Computed properties of AgCu2GaTe4 (I-42m)

AgCu2GaTe4 was modelled from AgCd2GaTe4 (I-42m; itself a constructed crystal) by replacing Cd by Cu.

Structure relaxed by PBEsol in the program VASP. Relaxed separately: the machine-learned potential MACE-MPA-0.

Computing times, on virtual CPUs of a shared Intel Xeon server
Method | k-points | One run
PBEsol (VASP) | 8×8×8 | not given
r2SCAN (GPAW) | 8×8×8 | 4.2 min on 8 CPUs
HSE06 (VASP) | 4×4×4 | not given
MACE-MPA-0 | n/a | under 1 s on 1 CPU
One run is the wall time to compute the 8-atom cell from scratch, at fixed geometry with those k-points, plus any analysis of its bands, orbitals and charges, which differs between methods.

The density of states is a broadened average over interpolated bands, and can be 20% or more from the value at the Fermi level itself.

Tetragonal, I-42m (No. 121), with a = 6.036 Å, c = 11.772 Å
Ga 2b (0, 0, 1/2)
Ag 2a (0, 0, 0)
Cu 4d (0, 1/2, 1/4)
Te 8i (0.255, 0.255, 0.1353)

At 0 K, MACE-MPA-0 finds no imaginary vibration in a supercell of 64 atoms.

Property | Method and value
Formation energy (eV/atom) | PBEsol gives −0.105, MACE-MPA-0 gives −0.180
Volume per atom (Å³) | PBEsol gives 26.81, MACE-MPA-0 gives 28.66
Bulk modulus (GPa) | MACE-MPA-0 gives 43
Density of states at E_F (states/eV per atom) | PBEsol gives 0.58

It has no band gap in PBEsol, and the states at the Fermi level are mainly Te p and Cu d.